Relaxed point defects in Ba2ZnMoO6 (Fm-3m)

Each is one defect in a periodic cell, named by the atoms that it adds and removes. Nearby atoms may have rearranged, and its site needn't be the most stable one. Unless it was free, the lattice is the bulk crystal's, which may come from another functional.

Ba in place of one O atom (Ba13Mo6O35Zn6, charge +4), loosely relaxed in r2SCAN:
60
Lattice="8.1108 4.0554 -4.0554 4.0554 -8.1108 -4.0554 -4.0554 -4.0554 -8.1108" pbc="T T T"
Zn 7.297 -7.346 -15.491
Ba 5.845 -5.871 -13.897
O 1.975 -8.146 -12.213
Zn 4.084 -8.113 -12.157
O 6.221 -8.121 -12.23
O 8.096 -6.192 -12.183
O 4.018 -5.983 -12.109
Zn 8.103 -4.06 -12.146
Mo 3.985 -4.023 -12.071
O 5.94 -3.999 -12.125
O 3.982 -2.168 -12.123
O 0.006 -8.198 -10.312
Ba 2.082 -6.188 -10.183
O 4.039 -4.067 -10.182
Ba 2.075 -1.966 -10.151
O 4.116 -8.163 -10.094
Ba 6.094 -6.09 -10.149
O 4.221 -0.027 -10.074
Ba 2.086 -10.024 -9.989
O 8.094 -4.051 -10.038
O -0.186 -4.11 -9.938
Ba 6.111 -2.194 -9.919
Ba -2.616 -4.325 -8.306
Mo 4.131 -8.125 -8.156
O -0.107 -5.937 -8.153
O 10.016 -4.125 -8.233
O 2.171 -8.111 -8.137
O 4.113 -6.231 -8.15
O 8.112 -5.962 -8.112
Mo 0.35 -4.095 -8.126
O 2.109 -4.106 -8.122
Mo 8.105 -4.054 -8.12
Zn 4.164 -4.05 -8.103
O 6.192 -4.041 -8.087
O -0.079 -2.272 -8.142
O 8.152 -2.132 -8.11
O 4.057 -1.908 -8.095
O 5.983 -0.012 -8.106
Zn 8.067 -0.044 -8.125
Mo 4.085 0.017 -8.016
O 4.137 -8.192 -6.284
Ba 6.165 -5.928 -6.26
O -0.165 -4.115 -6.336
O 8.179 -4.041 -6.204
O 4.071 0.013 -6.165
Ba 2.104 -6.187 -6.1
Ba 2.08 -1.997 -6.078
Ba 6.116 -1.986 -6.05
Ba 6.144 2.047 -6.091
O 4.098 -4.089 -6.024
O 8.05 -0.004 -5.933
O 4.293 -6.071 -4.173
O 2.2 -4.221 -4.143
Mo 4.143 -4.058 -4.128
O 4.091 -2.182 -4.092
O 0.054 -2.002 -4.133
O 1.991 -0.046 -4.103
Zn 4.064 0.039 -4.024
O 6.127 -0.01 -3.957
Ba 2.067 -2.35 -2.355

Zn in place of one O atom (Ba12Mo6O35Zn7, charge +2), loosely relaxed in r2SCAN:
60
Lattice="8.1108 4.0554 -4.0554 4.0554 -8.1108 -4.0554 -4.0554 -4.0554 -8.1108" pbc="T T T"
Ba 6.064 -6.06 -14.164
O 1.948 -8.133 -12.181
Zn 4.08 -8.129 -12.163
O 6.176 -8.116 -12.168
O 8.106 -6.179 -12.154
O 4.053 -5.938 -12.168
Mo 4.113 -4.051 -12.156
O 6.006 -4.055 -12.177
O 4.263 -2 -12.158
O -0.002 -8.117 -10.284
Ba 2.069 -6.122 -10.174
O 4.081 -4.02 -10.244
Ba 2.033 -10.116 -10.108
Ba 6.085 -6.115 -10.14
Ba 2.082 -2.003 -10.148
O 4.055 -8.119 -10.047
O -0.006 -4.086 -10.009
O 8.071 -4.072 -9.989
O 4.049 0.029 -10.048
Ba 6.115 -2.162 -9.912
Zn -2.346 -4.663 -8.152
Zn 0.002 -8.111 -8.108
O 2.116 -8.097 -8.115
Mo 4.057 -8.109 -8.11
O 4.06 -6.196 -8.123
O -0.047 -5.968 -8.118
O 8.064 -6.004 -8.075
Mo 0.196 -4.063 -8.123
O 2.03 -4.085 -8.112
Zn 4.101 -4.078 -8.092
O 6.154 -4.077 -8.056
Mo 8.057 -4.098 -8.061
O 9.957 -4.104 -8.091
Zn 11.793 -3.852 -8.072
O -0.051 -2.204 -8.116
O 8.098 -2.15 -8.063
O 4.046 -1.915 -8.103
Mo 4.062 0.016 -8.104
O 5.977 -0.005 -8.122
Zn 8.1 -0.019 -8.128
O 4.039 -8.094 -6.174
O -0.036 -4.08 -6.238
O 4.059 0.015 -6.181
Ba 1.986 -6.107 -6.077
Ba 6.092 -6.102 -6.096
O 8.09 -4.074 -6.147
Ba 2.062 -1.992 -6.081
Ba 6.092 -1.989 -6.057
Ba 6.098 2.031 -6.091
O 4.076 -4.072 -5.998
O 8.119 0.037 -5.97
O 4.051 -5.989 -4.084
O 2.137 -4.071 -4.119
Mo 4.107 -4.068 -4.102
O 4.098 -2.133 -4.09
O -0.023 -1.934 -4.073
Zn 4.085 0.013 -4.057
O 1.919 -0.027 -4.049
O 6.243 0.125 -4.039
Ba 2.062 -2.191 -2.278

Zn in place of one O atom (Ba12Mo6O35Zn7, charge +4), loosely relaxed in r2SCAN:
60
Lattice="8.1108 4.0554 -4.0554 4.0554 -8.1108 -4.0554 -4.0554 -4.0554 -8.1108" pbc="T T T"
Ba 6.136 -6.057 -14.238
O 6.155 -8.215 -12.196
Zn 4.113 -7.92 -12.241
O 8.088 -6.234 -12.208
O 4.098 -5.949 -12.197
Mo 4.133 -4.078 -12.195
O 6.037 -4.059 -12.183
Zn 8.119 -4.141 -12.158
O 2.061 -8.14 -12.129
O 4.294 -2.089 -12.132
Zn 0.753 -11.567 -11.596
O 4.097 -4.042 -10.272
O 0.12 -8.056 -10.205
Ba 2.148 -6.064 -10.169
Ba 6.134 -6.067 -10.166
Ba 2.103 -2.022 -10.213
O 4.142 -8.104 -10.051
Ba 6.116 -2.073 -10.073
O 8.165 -4.05 -10.048
O 4.07 -0.064 -10.05
Ba 2.189 -9.926 -9.881
O 0.101 -3.981 -9.934
O 5.97 -0.023 -8.155
Mo 4.169 -8.041 -8.143
O 4.109 -6.125 -8.135
O 0.018 -6.015 -8.073
O 8.167 -5.958 -8.141
Mo 0.166 -4.25 -8.069
Zn 4.139 -4.039 -8.119
O 6.219 -4.026 -8.148
Mo 8.097 -4.042 -8.141
O 10.044 -3.99 -8.092
O 1.949 -3.859 -8.078
O -1.521 -3.429 -8.055
O 8.155 -2.115 -8.119
O 4.078 -1.958 -8.12
Mo 4.029 -0.08 -8.104
O 2.24 -8.045 -8.017
Ba 5.914 1.818 -6.286
O 4.282 -7.987 -6.173
Ba 6.136 -5.987 -6.162
O 8.144 -4.077 -6.192
O 0.121 -3.983 -6.195
O 4.054 -0.032 -6.216
Ba 6.145 -2.004 -6.105
Ba 2.152 -6.063 -5.998
Ba 2.142 -2.017 -5.982
O 8.158 0.056 -5.996
O 4.152 -3.991 -5.943
Zn 7.486 3.392 -4.76
O 2.012 0.054 -4.061
O 6.269 0.101 -4.095
O 4.091 -5.898 -4.047
Zn 0.076 -4.057 -4.044
O 2.249 -3.984 -4.02
Mo 4.169 -3.964 -4.025
O 4.199 -2.06 -4.011
O 0.069 -1.857 -4.002
Zn 4.129 0.048 -4.023
Ba 2.096 -2.048 -2.085

Zn in place of one O atom (Ba12Mo6O35Zn7, charge +3, atomic moments summing to 0.7 μB), loosely relaxed in r2SCAN:
60
Lattice="8.1108 4.0554 -4.0554 4.0554 -8.1108 -4.0554 -4.0554 -4.0554 -8.1108" pbc="T T T"
Ba 6.093 -6.066 -14.175
O 1.946 -8.125 -12.191
Zn 4.091 -8.101 -12.168
O 6.19 -8.124 -12.175
O 8.115 -6.189 -12.155
O 4.056 -5.962 -12.162
Mo 4.127 -4.097 -12.157
O 6.008 -4.084 -12.161
O 4.278 -1.995 -12.156
Zn 8.08 -4.085 -12.145
O -0.01 -8.096 -10.285
Ba 2.06 -6.121 -10.191
O 4.082 -4.031 -10.238
Ba 2.131 -1.986 -10.179
Ba 2.01 -10.089 -10.08
O 4.038 -8.101 -10.055
Ba 6.108 -6.115 -10.125
O 4.101 0.016 -10.053
O -0.042 -4.061 -9.985
O 8.095 -4.054 -9.987
Ba 6.095 -2.188 -9.821
Mo 4.038 -8.085 -8.124
O 2.072 -8.032 -8.112
O 4.054 -6.177 -8.128
O 8.112 -6.008 -8.079
O -0.489 -5.813 -8.125
Zn -2.283 -4.933 -8.123
O 1.999 -4.151 -8.113
Zn 4.129 -4.088 -8.083
O 10.012 -4.08 -8.094
Mo 0.222 -3.974 -8.123
Zn 11.89 -3.867 -8.085
O -0.078 -2.174 -8.113
O 8.121 -2.156 -8.057
O 4.024 -1.934 -8.085
Mo 4.069 0.015 -8.095
O 5.985 -0.024 -8.105
Zn 8.09 -0.027 -8.126
O 6.192 -4.098 -8.038
Mo 8.111 -4.11 -8.049
O -0.073 -4.058 -6.266
O 4.062 -8.088 -6.186
O 4.068 0.012 -6.18
Ba 1.997 -6.113 -6.056
Ba 6.087 -6.082 -6.13
O 8.131 -4.079 -6.145
Ba 2.077 -1.967 -6.064
Ba 6.099 -1.997 -6.053
Ba 6.115 2.03 -6.083
O 4.069 -4.069 -6.003
O 8.13 0.028 -5.96
O 4.079 -5.986 -4.082
O 2.129 -4.083 -4.143
Mo 4.113 -4.066 -4.109
O 4.101 -2.122 -4.096
O -0.069 -1.909 -4.089
O 1.901 -0.012 -4.069
Zn 4.104 0.022 -4.072
O 6.262 0.116 -4.029
Ba 2.028 -2.201 -2.379

Zn in place of one Mo atom (Ba12Mo5O36Zn7, charge -4), loosely relaxed in r2SCAN:
60
Lattice="8.1108 4.0554 -4.0554 4.0554 -8.1108 -4.0554 -4.0554 -4.0554 -8.1108" pbc="T T T"
Ba 6.096 -6.073 -14.201
Zn 0.023 -12.146 -12.159
O 6.199 -8.157 -12.23
O 1.91 -8.116 -12.197
Zn 4.032 -8.134 -12.172
O 8.066 -6.228 -12.181
O 4.05 -5.968 -12.195
Mo 4.055 -4.056 -12.164
O 5.985 -4.065 -12.156
O 4.062 -2.145 -12.136
O 4.048 -4.031 -10.253
O -0.057 -8.091 -10.245
O 4.068 -8.115 -10.219
Ba 2.129 -10.037 -10.064
Ba 2.016 -2.041 -10.13
Ba 6.096 -2.022 -10.149
O 4.077 -0.023 -10.07
Ba 2.118 -6.197 -10.026
Ba 5.967 -6.194 -10.029
O 0.056 -4.076 -10.03
O 8.066 -4.04 -9.993
O -0.023 -2.15 -8.156
O 5.967 -0.06 -8.151
Zn -0.018 -8.1 -8.121
O 1.935 -8.125 -8.099
Zn 4.062 -8.115 -8.107
O -0.052 -5.977 -8.125
O 4.066 -6.005 -8.105
O 8.152 -5.941 -8.092
O -1.911 -4.053 -8.078
Mo -0.001 -4.06 -8.113
Zn 4.032 -4.051 -8.089
O 1.911 -4.024 -8.102
O 6.198 -3.996 -8.066
Mo 8.11 -4.044 -8.097
O 8.127 -2.097 -8.085
O 4.039 -1.961 -8.133
Mo 4.054 -0.013 -8.123
O 10.021 -4.014 -8.044
Ba 2.13 -6.163 -6.18
Ba 5.982 -6.186 -6.154
O 0.021 -4.099 -6.202
O 4.098 -0.017 -6.226
Ba 6.197 2.137 -6.188
O 8.088 -4.035 -6.149
Ba 6.069 -2.036 -6.069
O 4.044 -8.109 -6.001
O 4.033 -4.012 -5.961
Ba 1.928 -1.952 -5.984
O 8.119 -0.026 -5.966
Zn 0.023 -4.059 -4.075
O 2.143 -4.088 -4.06
Mo 4.055 -4.052 -4.05
O -0.009 -2.105 -4.056
O 2.121 0.01 -4.065
O 6.182 0.007 -4.064
O 4.077 -5.963 -4.008
O 4.107 -2.136 -4.037
Zn 4.074 -0.013 -4.042
Ba 1.942 -1.918 -2.133

Zn in place of one Mo atom (Ba12Mo5O36Zn7, charge -3, atomic moments summing to 1 μB), loosely relaxed in r2SCAN:
60
Lattice="8.1108 4.0554 -4.0554 4.0554 -8.1108 -4.0554 -4.0554 -4.0554 -8.1108" pbc="T T T"
Ba 6.1 -6.072 -14.196
Zn 0.021 -12.148 -12.158
O 1.913 -8.111 -12.185
Zn 4.034 -8.132 -12.171
O 6.197 -8.141 -12.222
O 8.086 -6.214 -12.176
O 4.053 -5.972 -12.189
Mo 4.055 -4.057 -12.164
O 5.987 -4.064 -12.157
O 4.059 -2.141 -12.142
O 4.051 -4.028 -10.251
O -0.031 -8.098 -10.236
O 4.065 -8.113 -10.196
Ba 2.121 -10.062 -10.069
Ba 2.012 -2.042 -10.134
Ba 6.099 -2.026 -10.15
O 4.074 -0.022 -10.063
Ba 2.117 -6.167 -10.049
Ba 5.981 -6.168 -10.047
O 0.031 -4.07 -10.038
O 8.089 -4.045 -10.007
Zn -0.009 -8.097 -8.124
O 1.985 -8.118 -8.103
Zn 4.056 -8.112 -8.109
O -0.031 -5.984 -8.125
O 4.065 -6.02 -8.108
O 8.134 -5.954 -8.097
O -1.914 -4.057 -8.088
Mo -0.001 -4.062 -8.116
Mo 8.112 -4.051 -8.105
O 1.911 -4.03 -8.109
Zn 4.034 -4.049 -8.089
O 6.2 -3.997 -8.081
O 10.025 -4.029 -8.052
O -0.017 -2.146 -8.145
O 8.13 -2.103 -8.089
O 4.036 -1.954 -8.129
O 5.967 -0.061 -8.137
Mo 4.054 -0.006 -8.114
Ba 2.121 -6.147 -6.164
O 0.013 -4.095 -6.201
O 8.092 -4.037 -6.155
O 4.076 -0.013 -6.212
Ba 6.184 2.112 -6.173
Ba 5.99 -6.163 -6.149
Ba 6.067 -2.032 -6.068
O 4.045 -8.11 -6.022
O 4.043 -4.018 -5.962
Ba 1.934 -1.968 -5.998
O 8.116 -0.029 -5.967
Zn 0.021 -4.064 -4.074
O 2.144 -4.083 -4.054
O -0.01 -2.093 -4.054
O 2.07 0.005 -4.061
O 6.179 0.007 -4.063
O 4.071 -5.967 -4.018
Mo 4.056 -4.051 -4.047
O 4.086 -2.128 -4.037
Zn 4.064 -0.015 -4.04
Ba 1.938 -1.944 -2.116

Mo in place of one O atom (Ba12Mo7O35Zn6, charge +2, atomic moments summing to 1.8 μB), loosely relaxed in r2SCAN:
60
Lattice="8.1108 4.0554 -4.0554 4.0554 -8.1108 -4.0554 -4.0554 -4.0554 -8.1108" pbc="T T T"
Ba 6.126 -6.06 -14.2
O 6.314 -8.118 -12.281
O 1.828 -8.088 -12.21
Zn 4.141 -8.053 -12.189
O 8.226 -6.256 -12.221
O 4.085 -5.991 -12.175
Mo 4.177 -4.086 -12.159
O 4.512 -2.129 -12.066
O 6.081 -4.248 -12.048
O -0.134 -8.038 -10.327
Ba 2.013 -6.059 -10.221
O 4.028 -4.115 -10.182
Ba 2.237 -2.017 -10.165
Ba 1.97 -9.923 -10.149
O 4.026 -8.048 -10.128
Ba 6.149 -6.158 -10.13
O -0.053 -4.014 -10.146
O 4.512 -0.115 -10.051
O 8.201 -4.15 -9.936
Ba 6.082 -2.599 -9.577
Mo 0.002 -3.855 -8.326
O 1.998 -7.971 -8.226
Mo 3.987 -8.048 -8.194
O 4.004 -6.143 -8.162
O -0.463 -5.874 -8.155
O -0.052 -2.035 -8.167
Zn -0.048 -8.038 -8.116
O 8.249 -6.083 -8.057
O 4.027 -1.999 -8.065
Mo 4.176 -0.019 -8.095
O 1.828 -4.188 -7.993
Mo 8.26 -4.195 -7.987
O 10.176 -4.162 -8.019
Zn 3.875 -4.126 -8.048
O 8.2 -2.245 -8.029
O 6.344 -4.274 -7.908
O 6.082 -0.133 -7.933
Mo -2.112 -4.806 -7.376
O 3.89 -8.059 -6.294
O -0.464 -4.027 -6.309
O 4.084 -0.005 -6.192
Ba 1.844 -6.066 -6.112
Ba 5.968 -6.044 -6.136
O 8.249 -4.126 -6.099
Ba 2.012 -1.959 -6.12
Ba 6.127 2.021 -6.119
O 4.006 -4.017 -6.035
Ba 6.15 -2.05 -6.019
O 8.225 0.04 -5.925
Zn 3.938 -7.829 -4.346
O 1.998 -3.954 -4.208
O 3.889 -5.884 -4.119
Zn -0.047 -4.058 -4.134
Mo 3.988 -3.984 -4.13
O 4.025 -2.051 -4.132
O -0.135 -1.853 -4.14
O 1.826 0.031 -4.092
Zn 4.139 0.008 -4.13
O 6.313 0.098 -4.062
Ba 1.969 -2.03 -2.258

Mo in place of one O atom (Ba12Mo7O35Zn6, charge +4), loosely relaxed in r2SCAN:
60
Lattice="8.1108 4.0554 -4.0554 4.0554 -8.1108 -4.0554 -4.0554 -4.0554 -8.1108" pbc="T T T"
Ba 6.153 -6.065 -14.207
O 6.368 -8.121 -12.31
O 8.243 -6.289 -12.255
O 1.83 -8.077 -12.219
Zn 4.17 -8.036 -12.179
O 4.086 -6.003 -12.154
Mo 4.2 -4.14 -12.15
O 6.079 -4.257 -12.064
Zn 8.068 -4.022 -12.147
O 4.56 -2.098 -12.139
O -0.14 -8.02 -10.343
O 4.701 -0.113 -10.271
Ba 2.012 -6.06 -10.209
O 4.067 -4.085 -10.192
Ba 2.287 -1.996 -10.181
Ba 1.972 -9.881 -10.128
O 4.032 -8.047 -10.144
Ba 6.138 -6.133 -10.084
O -0.115 -4.048 -10.071
O 8.195 -4.17 -9.915
Ba 6.133 -2.548 -9.543
Mo 0.019 -3.783 -8.277
O 1.972 -7.956 -8.234
Mo 3.987 -8.039 -8.209
O 3.993 -6.139 -8.19
O -0.062 -2.008 -8.169
O -0.732 -5.876 -8.106
O 4.051 -1.954 -8.081
Zn 8.086 -0.033 -8.066
O 8.254 -6.108 -8.02
O 1.781 -4.237 -7.985
Mo 8.262 -4.224 -7.955
O 10.177 -4.174 -8.006
Zn 3.915 -4.135 -8.049
O 8.203 -2.262 -8.006
O 6.066 -0.139 -7.985
O 6.339 -4.286 -7.896
Mo 4.19 -0.023 -7.941
Mo -2.236 -4.825 -7.486
O -0.585 -4.053 -6.422
O 3.881 -8.052 -6.324
Ba 1.844 -6.07 -6.097
Ba 5.959 -6.056 -6.135
O 8.256 -4.134 -6.079
O 3.992 -3.985 -6.05
Ba 2.02 -1.963 -6.079
O 4.085 0.009 -6.138
Ba 6.163 2.043 -6.091
Ba 6.178 -2.086 -5.991
O 8.215 0.008 -5.931
Zn 3.876 -7.786 -4.417
O 1.99 -3.964 -4.224
O -0.144 -1.856 -4.157
O 3.921 -5.875 -4.137
Mo 4.005 -3.98 -4.135
O 4.035 -2.035 -4.145
O 1.818 0.035 -4.107
Zn 4.171 0.002 -4.038
O 6.341 0.105 -4.04
Ba 1.947 -2.051 -2.334

Mo in place of one O atom (Ba12Mo7O35Zn6, charge +6), loosely relaxed in r2SCAN:
60
Lattice="8.1108 4.0554 -4.0554 4.0554 -8.1108 -4.0554 -4.0554 -4.0554 -8.1108" pbc="T T T"
Ba 6.072 -5.998 -14.166
O 6.344 -8.087 -12.352
Zn 4.17 -8.06 -12.315
O 8.216 -6.26 -12.265
O 1.829 -8.078 -12.227
O 4.028 -6.053 -12.156
O 6.029 -4.318 -12.093
Mo 4.149 -4.196 -12.121
Zn 8.035 -4.031 -12.14
O 4.59 -2.22 -12.087
O 4.578 -0.102 -10.385
O -0.111 -8.017 -10.342
O 4.036 -8.047 -10.19
Ba 1.948 -6.063 -10.222
O 4.041 -4.174 -10.169
Ba 2.233 -2 -10.209
Ba 1.908 -9.904 -10.109
Ba 6.168 -6.122 -10.138
O -0.092 -4.058 -10.105
O 8.122 -4.135 -10.005
Ba 6.068 -2.452 -9.647
Mo 4.009 -8.048 -8.403
Mo 0.082 -3.814 -8.337
O 10.077 -4.256 -8.203
O 0.032 -2.016 -8.181
O 2.083 -7.992 -8.089
O 8.127 -6.079 -8.093
O -0.621 -5.928 -8.097
Zn 3.974 -4.16 -8.081
Mo 8.17 -4.19 -8.073
O 8.183 -2.24 -8.076
O 4.029 -1.92 -8.127
O 6.058 -0.095 -8.083
O 1.832 -4.244 -8.029
O 6.238 -4.187 -8.018
Zn 11.744 -3.602 -7.965
Zn 8.082 -0.128 -7.983
Mo 4.166 -0.009 -7.997
O 3.986 -6.239 -7.949
Mo -2.217 -4.843 -7.706
O -0.795 -3.984 -6.592
Ba 6.053 -5.917 -6.178
O 8.226 -4.117 -6.194
O 4.079 0.009 -6.188
Ba 1.848 -6.045 -6.109
O 3.999 -3.972 -6.064
Ba 2.063 -2 -6.136
Ba 6.128 2.002 -6.101
Ba 6.132 -2.056 -6.037
O 8.142 -0.028 -5.92
O 1.95 -3.969 -4.269
Mo 4.016 -3.958 -4.161
O 4.023 -2.029 -4.153
O 3.894 -5.832 -4.133
Zn 4.139 0.016 -4.064
O -0.147 -1.76 -3.992
O 1.771 0.025 -4.016
O 6.302 0.108 -4.027
Ba 1.967 -2.178 -2.375
O 1.143 0.068 -0.997

Mo in place of one O atom (Ba12Mo7O35Zn6, charge +8), loosely relaxed in r2SCAN:
60
Lattice="8.1108 4.0554 -4.0554 4.0554 -8.1108 -4.0554 -4.0554 -4.0554 -8.1108" pbc="T T T"
Ba 6.113 -6.077 -14.256
Zn 4.062 -8.009 -12.394
O 6.189 -8.203 -12.332
O 2.006 -7.973 -12.164
O 8.023 -6.255 -12.233
O 4.069 -6.062 -12.154
Mo 3.989 -4.21 -12.159
O 5.91 -4.116 -12.163
Zn 7.88 -4.122 -12.148
O 4.011 -2.303 -12.141
O 4.469 0.103 -10.505
O 0.093 -8.06 -10.22
Ba 2.145 -6.122 -10.163
Ba 6.118 -6.037 -10.214
O 3.961 -4.167 -10.201
O 8.132 -4.053 -10.147
Ba 5.971 -2.246 -10.129
Ba 1.975 -2.096 -10.131
O 4.168 -8.132 -10.04
O 0.004 -4.066 -9.995
Ba 2.046 -9.776 -9.55
Mo 4.283 -8.08 -8.257
Mo 8.114 -3.96 -8.255
O 10.037 -3.822 -8.264
O 8.095 -2.042 -8.278
O 8.205 -5.912 -8.193
Mo 0.129 -4.255 -8.236
Zn 4.159 -4.019 -8.158
O 6.218 -3.994 -8.218
O -0.861 -2.384 -8.202
O 4.026 -1.907 -8.224
O 4.155 -6.226 -8.068
O 0.047 -6.028 -8.126
O 5.899 0.026 -8.139
Mo 4.028 -0.047 -7.975
Zn 8.043 -0.048 -7.966
O 1.824 -3.911 -7.909
Mo -2.544 -3.23 -7.755
O 2.548 -8.156 -7.621
O -1.021 -4.104 -6.707
Ba 6.187 -5.818 -6.435
O 8.17 -4.004 -6.317
Ba 6.144 -2.029 -6.161
O 3.964 -0.05 -6.187
Ba 2.147 -6.059 -6.054
Ba 6.015 1.886 -6.077
O 4.135 -4.012 -5.971
Ba 2.081 -2.043 -6.026
O 8.062 -0.093 -5.969
O 2.309 -4.168 -4.085
Mo 4.174 -3.815 -4.068
Zn 7.548 3.47 -4.071
O 4.495 -5.924 -3.985
O 0.171 -1.965 -4.029
O 4.054 -2.025 -4.045
O 6.133 -0.105 -4.046
Zn 4.113 0.073 -4.037
O 2.026 -0.009 -3.864
Ba 2.005 -2.312 -2.092
O 1.126 -0.071 -1.098

Mo in place of one O atom (Ba12Mo7O35Zn6, charge +3, atomic moments summing to 0.9 μB), loosely relaxed in r2SCAN:
60
Lattice="8.1108 4.0554 -4.0554 4.0554 -8.1108 -4.0554 -4.0554 -4.0554 -8.1108" pbc="T T T"
Ba 6.143 -6.07 -14.211
O 6.352 -8.115 -12.317
O 1.832 -8.08 -12.215
Zn 4.116 -8.065 -12.189
O 8.234 -6.264 -12.223
O 4.082 -5.994 -12.172
Mo 4.182 -4.125 -12.165
O 6.071 -4.239 -12.054
O 4.554 -2.076 -12.093
O -0.134 -8.024 -10.333
Ba 2.009 -6.062 -10.217
O 4.03 -4.111 -10.189
Ba 2.264 -2.004 -10.174
O 4.594 -0.101 -10.155
Ba 1.962 -9.897 -10.141
O 4.036 -8.044 -10.137
Ba 6.14 -6.155 -10.111
O -0.08 -4.035 -10.125
O 8.197 -4.163 -9.931
Ba 6.077 -2.621 -9.566
Mo -0.008 -3.839 -8.321
O 1.999 -7.966 -8.22
Mo 3.988 -8.047 -8.201
O 4.001 -6.141 -8.171
O -0.061 -2.033 -8.165
Zn -0.048 -8.042 -8.1
O -0.536 -5.875 -8.104
O 4.035 -1.981 -8.068
O 8.261 -6.093 -8.045
O 1.796 -4.203 -7.982
Mo 8.264 -4.204 -7.975
O 10.176 -4.16 -8.019
Zn 3.861 -4.133 -8.046
O 8.196 -2.25 -8.028
O 6.069 -0.133 -7.956
Mo 4.184 -0.019 -8.022
O 6.353 -4.286 -7.894
Mo -2.137 -4.816 -7.374
O 3.913 -8.057 -6.296
O -0.516 -4.035 -6.323
O 4.078 0 -6.18
Ba 1.843 -6.078 -6.102
Ba 5.956 -6.045 -6.137
O 8.261 -4.125 -6.09
Ba 2.001 -1.966 -6.111
Ba 6.148 2.038 -6.103
O 4 -4.005 -6.043
Ba 6.158 -2.07 -6.017
O 8.225 0.03 -5.927
Zn 3.921 -7.818 -4.357
O 2.001 -3.961 -4.215
O 3.918 -5.881 -4.125
Zn -0.045 -4.071 -4.129
Mo 3.99 -3.977 -4.135
O 4.034 -2.041 -4.142
O -0.135 -1.852 -4.148
O 1.831 0.033 -4.099
Zn 4.126 0.009 -4.089
O 6.337 0.119 -4.065
Ba 1.958 -2.041 -2.285

Mo in place of one O atom (Ba12Mo7O35Zn6, charge +1, atomic moments summing to 0.9 μB), loosely relaxed in r2SCAN:
60
Lattice="8.1108 4.0554 -4.0554 4.0554 -8.1108 -4.0554 -4.0554 -4.0554 -8.1108" pbc="T T T"
Ba 6.128 -6.054 -14.204
O 6.311 -8.091 -12.293
O 1.843 -8.077 -12.207
Zn 4.091 -8.064 -12.195
O 8.23 -6.229 -12.21
O 4.069 -5.985 -12.184
Mo 4.167 -4.069 -12.174
O 6.067 -4.247 -12.058
O 4.526 -2.11 -12.09
O -0.113 -8.048 -10.318
Ba 1.99 -9.945 -10.164
Ba 1.982 -6.017 -10.175
O 4.015 -4.113 -10.201
O -0.038 -4.017 -10.184
O 4.029 -8.039 -10.113
Ba 6.131 -6.159 -10.141
Ba 2.142 -2.062 -10.118
O 4.525 -0.089 -10.071
O 8.197 -4.137 -9.946
Ba 6.031 -2.599 -9.578
Mo -0.125 -3.867 -8.314
Mo 3.995 -8.053 -8.188
O 2.029 -7.988 -8.202
O -0.039 -1.997 -8.165
Zn -0.048 -8.036 -8.104
O 4.023 -6.149 -8.149
O 8.246 -6.07 -8.083
O -0.398 -5.941 -8.098
Zn 3.814 -4.126 -8.051
O 4.015 -1.979 -8.066
Mo 4.165 -0.005 -8.111
Mo 8.259 -4.186 -7.997
O 10.175 -4.167 -8.014
O 1.84 -4.139 -8.041
O 8.196 -2.236 -8.042
O 6.343 -4.272 -7.911
O 6.067 -0.122 -7.934
Mo -2.017 -4.817 -7.364
O 3.935 -8.068 -6.27
Ba 1.831 -6.025 -6.152
O -0.398 -4.082 -6.239
Ba 1.981 -2.004 -6.163
O 4.069 0.004 -6.196
Ba 5.982 -6.054 -6.127
O 8.245 -4.1 -6.113
Ba 6.129 2.025 -6.126
O 4.024 -4.031 -6.03
Ba 6.132 -2.039 -6.022
O 8.231 0.031 -5.951
Zn 3.95 -7.875 -4.301
O 2.03 -3.976 -4.19
O 3.934 -5.909 -4.11
Zn -0.047 -4.069 -4.138
Mo 3.995 -3.992 -4.126
O 4.03 -2.067 -4.141
O -0.113 -1.862 -4.13
O 1.842 0.027 -4.104
Zn 4.106 0.006 -4.121
O 6.312 0.112 -4.09
Ba 1.99 -2.013 -2.235

Mo in place of one O atom (Ba12Mo7O35Zn6, charge +5, atomic moments summing to 0.9 μB), loosely relaxed in r2SCAN:
60
Lattice="8.1108 4.0554 -4.0554 4.0554 -8.1108 -4.0554 -4.0554 -4.0554 -8.1108" pbc="T T T"
Ba 6.058 -6.004 -14.174
O 6.345 -8.085 -12.368
Zn 4.168 -8.033 -12.316
O 8.211 -6.248 -12.265
O 1.833 -8.092 -12.217
O 4.039 -6.044 -12.159
Zn 8.038 -4.003 -12.157
O 6.018 -4.265 -12.109
Mo 4.126 -4.128 -12.136
O 4.416 -2.225 -12.093
O 4.586 -0.101 -10.356
O -0.096 -8.041 -10.33
O 4.033 -8.043 -10.175
Ba 1.956 -6.051 -10.223
Ba 6.15 -6.11 -10.172
O 4.029 -4.186 -10.164
Ba 2.234 -1.995 -10.214
Ba 1.934 -9.94 -10.115
O -0.067 -4.014 -10.095
O 8.112 -4.131 -10.009
Ba 6.037 -2.465 -9.677
Mo 4.019 -8.059 -8.391
Mo 0.105 -3.771 -8.313
O 10.057 -4.207 -8.177
O 0.052 -1.968 -8.172
O 2.09 -8.003 -8.081
O 8.127 -6.073 -8.103
O -0.56 -5.891 -8.124
Zn 3.983 -4.168 -8.072
Mo 8.147 -4.187 -8.07
O 8.141 -2.233 -8.089
O 4.033 -1.917 -8.121
O 6.055 -0.083 -8.077
O 1.871 -4.221 -8.022
O 6.217 -4.205 -8.023
Zn 11.79 -3.666 -8.005
Zn 8.078 -0.119 -8.018
Mo 4.167 -0.001 -8.008
O 3.993 -6.256 -7.921
Mo -2.156 -4.795 -7.686
O -0.641 -3.987 -6.521
O 8.201 -4.115 -6.198
O 4.071 0.017 -6.195
Ba 1.83 -6.04 -6.111
Ba 6.042 -5.969 -6.148
O 4.009 -3.982 -6.051
Ba 2.075 -2 -6.126
Ba 6.13 2.016 -6.085
Ba 6.136 -2.053 -6.029
O 8.123 -0.04 -5.941
O 1.958 -3.988 -4.261
Mo 4.024 -3.983 -4.152
O 3.896 -5.859 -4.125
O 4.016 -2.048 -4.138
Zn 4.135 0.012 -4.061
O -0.138 -1.772 -3.985
O 1.79 0.014 -4.041
O 6.257 0.07 -4.033
Ba 1.97 -2.2 -2.343
O 1.075 -0.051 -1.099
